Relaxed structures from a DFT study of Si(OEt)4 adsorbed on bare W(110)

They can include metastable forms and reference structures, such as a clean host or a free molecule. Learned potentials proposed many of the starting structures, and made any amorphous part.

A slab (C8H20O4SiW64), relaxed in r2SCAN+rVV10 with the first 32 atoms held:
97
Lattice="10.9511 0 0 -3.6504 10.3248 0 0 0 31" pbc="T T F"
W 0.913 1.291 5
W 3.65 1.291 5
W 6.388 1.291 5
W 9.126 1.291 5
W 0 3.872 5
W 2.738 3.872 5
W 5.476 3.872 5
W 8.213 3.872 5
W -0.913 6.453 5
W 1.825 6.453 5
W 4.563 6.453 5
W 7.301 6.453 5
W -1.825 9.034 5
W 0.913 9.034 5
W 3.65 9.034 5
W 6.388 9.034 5
W 0 0 7.235
W 2.738 0 7.235
W 5.476 0 7.235
W 8.213 0 7.235
W -0.913 2.581 7.235
W 1.825 2.581 7.235
W 4.563 2.581 7.235
W 7.301 2.581 7.235
W -1.825 5.162 7.235
W 0.913 5.162 7.235
W 3.65 5.162 7.235
W 6.388 5.162 7.235
W -2.738 7.744 7.235
W 0 7.744 7.235
W 2.738 7.744 7.235
W 5.476 7.744 7.235
W 0.916 1.287 9.482
W 3.657 1.281 9.48
W 6.396 1.279 9.483
W 9.133 1.299 9.465
W 0.003 3.87 9.482
W 2.735 3.869 9.472
W 5.474 3.874 9.456
W 8.216 3.876 9.466
W -0.918 6.449 9.47
W 1.816 6.445 9.464
W 4.552 6.467 9.48
W 7.29 6.464 9.473
W -1.827 9.036 9.474
W 0.921 9.027 9.487
W 3.654 9.026 9.514
W 6.379 9.049 9.483
W -0.91 2.58 11.635
W 4.557 2.588 11.62
W 7.317 2.613 11.589
W 3.641 5.13 11.605
W -1.819 5.171 11.63
W 0.903 5.151 11.632
W 6.386 5.162 11.604
W -0.014 7.739 11.624
W -2.718 7.759 11.618
W -0.001 0.008 11.65
W 2.754 0 11.651
W 5.459 0.044 11.701
W 1.823 2.57 11.651
W 2.689 7.685 11.723
W 5.494 7.715 11.742
W 4.583 10.317 11.725
O 6.764 0.159 13.513
H 6.636 2.223 13.732
O 5.434 7.586 13.916
O 2.905 7.948 13.912
Si 4.309 8.934 13.877
H 6.857 5.217 14.118
C 6.779 1.324 14.374
H 4.452 5.823 14.365
H 1.037 6.057 14.422
H 1.039 8.562 14.538
H 7.757 1.379 14.846
C 5.221 6.474 14.803
H 4.691 1.173 14.854
C 1.875 7.974 14.934
C 6.502 5.717 15.032
H 10.105 1.098 15.174
C 1.45 6.574 15.294
C 5.65 1.275 15.369
H 7.302 6.378 15.369
O 4.563 9.48 15.413
H 6.574 8.956 15.476
H 2.286 5.99 15.681
H 4.836 6.883 15.743
H 6.339 4.939 15.781
H 2.299 8.492 15.797
H 5.634 2.203 15.945
C 5.846 9.546 16.043
H 5.784 0.442 16.059
H 0.669 6.619 16.056
C 9.971 0.653 16.163
H -0.017 0.683 16.678
H 9.259 1.256 16.731
H 5.739 9.089 17.033

A slab (C8H20O4SiW64), relaxed in r2SCAN+rVV10 with the first 32 atoms held:
97
Lattice="10.9511 0 0 -3.6504 10.3248 0 0 0 31" pbc="T T F"
W 0.913 1.291 5
W 3.65 1.291 5
W 6.388 1.291 5
W 9.126 1.291 5
W 0 3.872 5
W 2.738 3.872 5
W 5.476 3.872 5
W 8.213 3.872 5
W -0.913 6.453 5
W 1.825 6.453 5
W 4.563 6.453 5
W 7.301 6.453 5
W -1.825 9.034 5
W 0.913 9.034 5
W 3.65 9.034 5
W 6.388 9.034 5
W 0 0 7.235
W 2.738 0 7.235
W 5.476 0 7.235
W 8.213 0 7.235
W -0.913 2.581 7.235
W 1.825 2.581 7.235
W 4.563 2.581 7.235
W 7.301 2.581 7.235
W -1.825 5.162 7.235
W 0.913 5.162 7.235
W 3.65 5.162 7.235
W 6.388 5.162 7.235
W -2.738 7.744 7.235
W 0 7.744 7.235
W 2.738 7.744 7.235
W 5.476 7.744 7.235
W 0.921 1.295 9.467
W 3.658 1.29 9.468
W 6.405 1.277 9.477
W 9.137 1.279 9.495
W -0.004 3.878 9.477
W 2.739 3.872 9.479
W 5.479 3.865 9.468
W 8.214 3.872 9.466
W 4.56 6.444 9.466
W -0.923 6.46 9.473
W 1.815 6.455 9.474
W 7.289 6.464 9.482
W -1.841 9.041 9.484
W 0.912 9.035 9.466
W 3.666 9.029 9.493
W 6.378 9.04 9.496
W -0.923 2.626 11.609
W 1.83 2.593 11.632
W 4.582 2.567 11.629
W 7.306 2.586 11.635
W 3.641 5.148 11.619
W 6.397 5.13 11.615
W 0.895 5.179 11.635
W 9.115 5.179 11.647
W -0.019 7.748 11.649
W 2.695 7.728 11.602
W -0.878 10.321 11.618
W 1.818 10.317 11.639
W 0.064 0.052 11.74
W 5.438 7.67 11.737
W -2.742 7.754 11.651
W 8.177 0.029 11.75
H 2.027 2.418 13.843
O 5.269 7.702 13.815
O -0.046 0.357 13.857
Si 6.276 9.178 13.897
O 4.83 10.126 13.995
H 3.727 5.405 14.087
H 3.254 7.863 14.262
H 1.904 0.069 14.505
H 8.608 1.812 14.47
H 6.212 1.083 14.572
C 1.368 2.156 14.7
H 0.479 2.788 14.685
C 4.171 7.441 14.706
C 1.031 0.69 14.754
C 8.316 0.872 14.954
C 4.026 5.968 14.984
H 7.07 6.714 15.012
H -1.592 7.657 15.125
C 6.882 0.911 15.419
H 4.955 5.535 15.355
O 6.923 8.758 15.357
H 1.976 2.421 15.57
H 4.374 7.99 15.631
H 3.235 5.816 15.722
H 0.697 0.414 15.754
H 8.999 0.68 15.788
C 7.321 7.455 15.779
H 2.95 10.3 15.905
C -2.142 7.438 16.045
H 6.748 1.73 16.129
H -1.833 6.45 16.396
H 6.757 7.21 16.686
H -1.872 8.178 16.801

A slab (C8H20O4SiW64), relaxed in r2SCAN+rVV10 with the first 32 atoms held:
97
Lattice="10.9511 0 0 -3.6504 10.3248 0 0 0 31" pbc="T T F"
W 0.913 1.291 5
W 3.65 1.291 5
W 6.388 1.291 5
W 9.126 1.291 5
W 0 3.872 5
W 2.738 3.872 5
W 5.476 3.872 5
W 8.213 3.872 5
W -0.913 6.453 5
W 1.825 6.453 5
W 4.563 6.453 5
W 7.301 6.453 5
W -1.825 9.034 5
W 0.913 9.034 5
W 3.65 9.034 5
W 6.388 9.034 5
W 0 0 7.235
W 2.738 0 7.235
W 5.476 0 7.235
W 8.213 0 7.235
W -0.913 2.581 7.235
W 1.825 2.581 7.235
W 4.563 2.581 7.235
W 7.301 2.581 7.235
W -1.825 5.162 7.235
W 0.913 5.162 7.235
W 3.65 5.162 7.235
W 6.388 5.162 7.235
W -2.738 7.744 7.235
W 0 7.744 7.235
W 2.738 7.744 7.235
W 5.476 7.744 7.235
W 3.635 1.271 9.441
W 0.906 1.289 9.473
W 6.379 1.298 9.481
W 9.117 1.299 9.48
W -0.001 3.873 9.468
W 2.745 3.857 9.47
W 5.468 3.89 9.509
W 8.2 3.881 9.482
W 1.852 6.435 9.492
W 4.577 6.437 9.489
W -0.908 6.455 9.469
W 7.307 6.461 9.463
W -1.829 9.031 9.48
W 0.913 9.032 9.47
W 3.647 9.035 9.467
W 6.388 9.037 9.472
W 0.001 0.011 11.64
W 2.75 0.022 11.626
W 5.47 0.002 11.632
W -0.893 2.589 11.632
W 1.822 2.583 11.621
W -1.816 5.176 11.61
W 0.895 5.164 11.617
W -2.729 7.75 11.625
W 0.008 7.751 11.64
W 2.735 7.785 11.616
W 5.482 7.764 11.607
W 4.569 10.309 11.629
W 7.345 2.526 11.724
W 4.539 2.579 11.663
W 6.405 5.197 11.726
W 3.603 5.181 11.936
Si 5.616 3.257 13.813
O 3.443 5.354 13.793
O 7.197 2.539 13.942
O 6.256 4.872 13.872
H 8.219 0.788 14.217
H 7.261 7.341 14.296
H 8.219 5.013 14.505
H 6.524 0.743 14.745
C 7.434 1.355 14.735
H 3.012 2.849 14.72
H 1.279 6.632 14.728
H 3.719 7.186 14.66
C 7.222 5.268 14.885
C 3.373 6.176 14.933
H 3.914 0.559 15.004
C 7.105 6.735 15.196
O 4.993 3.038 15.319
C 1.959 6.211 15.473
C 3.65 2.613 15.581
H 6.124 6.982 15.604
H 1.619 5.204 15.722
H 4.068 5.761 15.674
H 7.019 4.66 15.769
C 3.604 1.133 15.881
H 7.87 7.013 15.924
H 2.585 0.831 16.136
C 7.884 1.738 16.123
H 8.784 2.354 16.073
H 3.298 3.2 16.435
H 1.916 6.83 16.372
H 7.1 2.286 16.646
H 8.117 0.834 16.691
H 4.262 0.884 16.717

The free adsorbate (C8H20O4Si), relaxed in r2SCAN+rVV10:
33
C8H20O4Si
Si 0.002 0.116 -0.347
C 1.841 2.006 1.945
C 1.705 0.52 1.692
O 0.391 0.191 1.239
H 1.089 2.339 2.661
H 1.713 2.566 1.018
H 2.829 2.233 2.35
H 1.871 -0.043 2.614
H 2.449 0.185 0.959
C -2.172 -2.125 1.137
C -2.376 -0.679 0.738
O -1.56 -0.323 -0.376
H -2.848 -2.392 1.952
H -2.37 -2.787 0.293
H -1.148 -2.286 1.478
H -3.41 -0.509 0.429
H -2.158 -0.019 1.582
C -1.657 2.783 -1.971
C -0.612 2.649 -0.886
O 0.226 1.519 -1.13
H -1.177 2.87 -2.947
H -2.306 1.907 -1.982
H -2.269 3.671 -1.803
H 0.036 3.529 -0.861
H -1.09 2.568 0.1
C 2.161 -2.918 -1.654
C 1.094 -2.282 -0.795
O 0.973 -0.907 -1.15
H 3.121 -2.424 -1.5
H 2.269 -3.975 -1.405
H 1.898 -2.833 -2.708
H 0.131 -2.783 -0.943
H 1.354 -2.37 0.269

A slab (C8H20O4SiW64), relaxed in rev-vdW-DF2 with the first 32 atoms held:
97
Lattice="10.9873 0 0 -3.6624 10.3589 0 0 0 31.1023" pbc="T T F"
W 0.916 1.295 5.016
W 3.662 1.295 5.016
W 6.409 1.295 5.016
W 9.156 1.295 5.016
W 0 3.885 5.016
W 2.747 3.885 5.016
W 5.494 3.885 5.016
W 8.24 3.885 5.016
W -0.916 6.474 5.016
W 1.831 6.474 5.016
W 4.578 6.474 5.016
W 7.325 6.474 5.016
W -1.831 9.064 5.016
W 0.916 9.064 5.016
W 3.662 9.064 5.016
W 6.409 9.064 5.016
W 0 0 7.259
W 2.747 0 7.259
W 5.494 0 7.259
W 8.24 0 7.259
W -0.916 2.59 7.259
W 1.831 2.59 7.259
W 4.578 2.59 7.259
W 7.325 2.59 7.259
W -1.831 5.179 7.259
W 0.916 5.179 7.259
W 3.662 5.179 7.259
W 6.409 5.179 7.259
W -2.747 7.77 7.259
W 0 7.77 7.259
W 2.747 7.77 7.259
W 5.494 7.77 7.259
W 0.918 1.291 9.509
W 3.668 1.284 9.507
W 6.418 1.282 9.511
W 9.161 1.303 9.493
W 0.003 3.884 9.51
W 2.743 3.882 9.499
W 5.491 3.888 9.482
W 8.244 3.889 9.492
W -0.92 6.471 9.498
W 1.823 6.466 9.493
W 4.566 6.489 9.507
W 7.315 6.486 9.498
W -1.833 9.067 9.502
W 0.924 9.057 9.512
W 3.665 9.057 9.545
W 6.397 9.08 9.515
W 4.57 2.602 11.65
W 7.346 2.625 11.619
W 3.649 5.146 11.641
W 6.406 5.177 11.631
W -0.001 0.013 11.684
W 2.764 -0.001 11.684
W 5.473 0.051 11.735
W -0.912 2.59 11.671
W 1.829 2.58 11.685
W -1.827 5.19 11.665
W 0.904 5.166 11.668
W -2.724 7.788 11.651
W -0.011 7.763 11.657
W 2.702 7.715 11.753
W 5.52 7.732 11.758
W 4.595 10.35 11.773
O 6.726 0.194 13.546
H 6.636 2.274 13.781
O 2.933 7.976 13.947
Si 4.355 8.969 13.927
O 5.497 7.625 13.965
H 7.062 5.369 14.249
C 6.723 1.354 14.419
H 4.591 5.802 14.393
H 1.171 5.992 14.491
H 1.025 8.514 14.548
H 4.599 1.259 14.813
H 7.685 1.383 14.942
C 5.307 6.504 14.863
C 1.893 7.976 14.969
C 6.622 5.822 15.158
H 10.052 1.199 15.279
C 5.548 1.323 15.369
C 1.534 6.561 15.363
H 6.604 9.08 15.549
O 4.559 9.52 15.483
H 7.36 6.529 15.565
H 2.393 6.029 15.795
H 4.853 6.902 15.787
H 2.286 8.543 15.826
H 6.462 5.013 15.89
H 5.538 2.248 15.966
H 5.626 0.468 16.056
H 0.724 6.586 16.108
C 5.843 9.636 16.123
C 9.923 0.729 16.267
H -0.101 0.788 16.797
H 9.179 1.301 16.841
H 5.75 9.157 17.113

A slab (C8H20O4SiW64), relaxed in vdW-DF2 with the first 32 atoms held:
97
Lattice="11.2424 0 0 -3.7475 10.5994 0 0 0 31.8246" pbc="T T F"
W 0.937 1.325 5.133
W 3.747 1.325 5.133
W 6.558 1.325 5.133
W 9.369 1.325 5.133
W 0 3.975 5.133
W 2.811 3.975 5.133
W 5.622 3.975 5.133
W 8.431 3.975 5.133
W -0.937 6.625 5.133
W 1.873 6.625 5.133
W 4.684 6.625 5.133
W 7.495 6.625 5.133
W -1.874 9.274 5.133
W 0.937 9.274 5.133
W 3.747 9.274 5.133
W 6.558 9.274 5.133
W 0 0 7.427
W 2.811 0 7.427
W 5.622 0 7.427
W 8.431 0 7.427
W -0.937 2.65 7.427
W 1.873 2.65 7.427
W 4.684 2.65 7.427
W 7.495 2.65 7.427
W -1.874 5.299 7.427
W 0.937 5.299 7.427
W 3.747 5.299 7.427
W 6.558 5.299 7.427
W -2.811 7.95 7.427
W 0 7.95 7.427
W 2.811 7.95 7.427
W 5.622 7.95 7.427
W 0.94 1.325 9.722
W 3.776 1.3 9.742
W 6.579 1.314 9.735
W 9.379 1.347 9.695
W 0.002 3.979 9.732
W 2.808 3.973 9.719
W 5.621 3.976 9.714
W 8.433 3.98 9.722
W -0.94 6.623 9.723
W 1.869 6.615 9.714
W 4.672 6.637 9.735
W 7.485 6.632 9.728
W -1.878 9.278 9.717
W 0.957 9.266 9.735
W 6.541 9.283 9.739
W 3.725 9.276 9.775
W 0 0.015 11.931
W 10.295 2.635 11.937
W 1.877 2.655 11.947
W 4.693 2.692 11.91
W 7.505 2.654 11.935
W 0.934 5.287 11.937
W 3.733 5.297 11.918
W 6.557 5.281 11.936
W -0.01 7.923 11.908
W -2.782 7.952 11.926
W -0.983 10.591 11.922
W 8.419 0.02 12.012
W 9.36 5.296 11.951
W 2.777 7.931 12.036
W 5.705 7.913 12.025
W 5.583 0.084 12.245
O 5.248 0.135 14.143
O 5.719 8.192 14.292
O 3.075 8.292 14.27
Si 4.446 9.396 14.267
H 4.967 2.022 14.959
H 2.12 5.839 15.014
H 5.904 6.239 14.986
H 1.136 8.169 14.987
H 8.18 7.329 15.079
H 2.798 0.758 15.167
C 4.958 0.972 15.281
C 6.032 7.249 15.384
C 2.137 7.98 15.377
H 8.221 2.138 15.543
H 10.006 0.378 15.611
C 2.289 6.535 15.84
O 4.4 10.004 15.832
C 3.603 0.601 15.89
C 7.455 7.488 15.881
H 5.768 0.824 16.001
H 5.306 7.412 16.182
H 2.348 8.685 16.181
H -0.157 10.155 16.205
C 9.165 0.344 16.313
H 3.281 6.348 16.256
H 7.569 8.507 16.259
C 8.575 1.741 16.497
H 1.546 6.33 16.616
H 7.683 6.787 16.691
H 3.408 1.231 16.764
H 9.341 2.418 16.886
H 7.741 1.719 17.202
H 5.784 10.542 17.262

A slab (C8H20O4SiW64), relaxed in rev-vdW-DF2 with the first 32 atoms held:
97
Lattice="10.9873 0 0 -3.6624 10.3589 0 0 0 31.1023" pbc="T T F"
W 0.916 1.295 5.016
W 3.662 1.295 5.016
W 6.409 1.295 5.016
W 9.156 1.295 5.016
W 0 3.885 5.016
W 2.747 3.885 5.016
W 5.494 3.885 5.016
W 8.24 3.885 5.016
W -0.916 6.474 5.016
W 1.831 6.474 5.016
W 4.578 6.474 5.016
W 7.325 6.474 5.016
W -1.831 9.064 5.016
W 0.916 9.064 5.016
W 3.662 9.064 5.016
W 6.409 9.064 5.016
W 0 0 7.259
W 2.747 0 7.259
W 5.494 0 7.259
W 8.24 0 7.259
W -0.916 2.59 7.259
W 1.831 2.59 7.259
W 4.578 2.59 7.259
W 7.325 2.59 7.259
W -1.831 5.179 7.259
W 0.916 5.179 7.259
W 3.662 5.179 7.259
W 6.409 5.179 7.259
W -2.747 7.77 7.259
W 0 7.77 7.259
W 2.747 7.77 7.259
W 5.494 7.77 7.259
W 0.909 1.294 9.5
W 3.646 1.275 9.467
W 6.399 1.303 9.508
W 9.146 1.305 9.507
W -0.002 3.885 9.496
W 2.756 3.871 9.501
W 5.486 3.903 9.534
W 8.225 3.894 9.511
W -0.911 6.477 9.498
W 1.86 6.455 9.52
W 4.594 6.457 9.517
W 7.332 6.483 9.492
W -1.835 9.061 9.508
W 0.917 9.061 9.498
W 3.66 9.066 9.494
W 6.409 9.067 9.5
W -1.824 5.199 11.645
W 0.89 5.178 11.648
W 2.747 7.816 11.649
W 5.503 7.789 11.645
W -0.001 0.009 11.674
W 2.758 0.016 11.659
W 5.484 0.002 11.664
W 7.371 2.536 11.75
W -0.896 2.598 11.664
W 1.826 2.584 11.654
W 4.553 2.592 11.697
W -2.736 7.778 11.661
W 0.007 7.778 11.675
W 4.582 10.341 11.659
W 6.419 5.209 11.757
W 3.61 5.197 11.956
O 3.369 5.362 13.826
Si 5.625 3.231 13.868
O 6.238 4.873 13.906
O 7.242 2.546 13.977
H 8.322 0.815 14.24
H 6.956 7.438 14.393
H 0.82 5.92 14.531
H 2.944 7.265 14.504
H 8.165 5.219 14.599
C 7.543 1.381 14.787
H 3.052 2.737 14.791
H 6.643 0.744 14.854
C 2.939 6.214 14.869
C 7.128 5.354 14.958
H 4.016 0.459 15.075
C 6.835 6.799 15.285
O 5.038 2.981 15.398
C 1.554 5.818 15.35
C 3.7 2.517 15.66
H 1.542 4.777 15.702
H 3.677 6.136 15.687
H 5.81 6.924 15.663
H 6.968 4.708 15.834
C 3.691 1.031 15.959
H 8.939 2.444 16.045
C 8.051 1.804 16.149
H 7.541 7.153 16.052
H 2.672 0.702 16.217
H 1.237 6.478 16.173
H 3.328 3.098 16.52
H 8.334 0.91 16.726
H 7.275 2.347 16.705
H 4.36 0.794 16.801

A slab (C8H20O4SiW64), relaxed in vdW-DF2 with the first 32 atoms held:
97
Lattice="11.2424 0 0 -3.7475 10.5994 0 0 0 31.8246" pbc="T T F"
W 0.937 1.325 5.133
W 3.747 1.325 5.133
W 6.558 1.325 5.133
W 9.369 1.325 5.133
W 0 3.975 5.133
W 2.811 3.975 5.133
W 5.622 3.975 5.133
W 8.431 3.975 5.133
W -0.937 6.625 5.133
W 1.873 6.625 5.133
W 4.684 6.625 5.133
W 7.495 6.625 5.133
W -1.874 9.274 5.133
W 0.937 9.274 5.133
W 3.747 9.274 5.133
W 6.558 9.274 5.133
W 0 0 7.427
W 2.811 0 7.427
W 5.622 0 7.427
W 8.431 0 7.427
W -0.937 2.65 7.427
W 1.873 2.65 7.427
W 4.684 2.65 7.427
W 7.495 2.65 7.427
W -1.874 5.299 7.427
W 0.937 5.299 7.427
W 3.747 5.299 7.427
W 6.558 5.299 7.427
W -2.811 7.95 7.427
W 0 7.95 7.427
W 2.811 7.95 7.427
W 5.622 7.95 7.427
W 0.93 1.323 9.723
W 3.732 1.306 9.693
W 6.545 1.338 9.737
W 9.36 1.335 9.728
W -0.002 3.976 9.717
W 2.825 3.958 9.728
W 8.415 3.983 9.738
W -0.934 6.627 9.72
W 1.905 6.603 9.743
W 4.7 6.606 9.743
W 7.502 6.633 9.716
W -1.877 9.272 9.731
W 0.937 9.272 9.719
W 3.744 9.276 9.714
W 6.558 9.276 9.721
W 5.61 3.997 9.777
W -0.002 0.009 11.947
W 2.824 0.02 11.935
W 5.607 0.002 11.932
W 1.876 2.642 11.924
W -0.915 2.66 11.937
W -1.871 5.319 11.918
W 0.907 5.294 11.913
W -2.798 7.959 11.933
W 0.005 7.958 11.948
W 2.812 8 11.917
W 5.633 7.964 11.916
W 4.688 10.574 11.924
W 7.557 2.577 12.03
W 4.666 2.66 12.008
W 6.569 5.339 12.04
W 3.674 5.335 12.274
O 3.462 5.453 14.176
O 7.368 2.573 14.34
Si 5.755 3.278 14.258
O 6.37 4.94 14.264
H 8.483 0.867 14.687
H 7.097 7.54 14.825
H 8.286 5.308 15.018
H 1.022 6.259 15.115
H 3.321 7.291 15.117
C 7.756 1.467 15.239
H 3.158 2.77 15.297
H 6.876 0.851 15.439
C 7.253 5.437 15.355
C 3.182 6.227 15.353
H 4.14 0.494 15.64
C 6.951 6.891 15.691
O 5.176 3.046 15.811
C 1.762 5.958 15.861
H 5.926 7.011 16.048
C 3.83 2.583 16.14
H 1.625 4.897 16.08
H 3.923 5.939 16.107
H 7.076 4.796 16.219
H 9.23 2.653 16.291
C 3.841 1.098 16.501
C 8.373 2.016 16.522
H 7.634 7.222 16.479
H 2.839 0.78 16.805
H 1.584 6.532 16.775
H 3.497 3.189 16.987
H 8.721 1.182 17.138
H 7.643 2.589 17.095
H 4.533 0.905 17.324
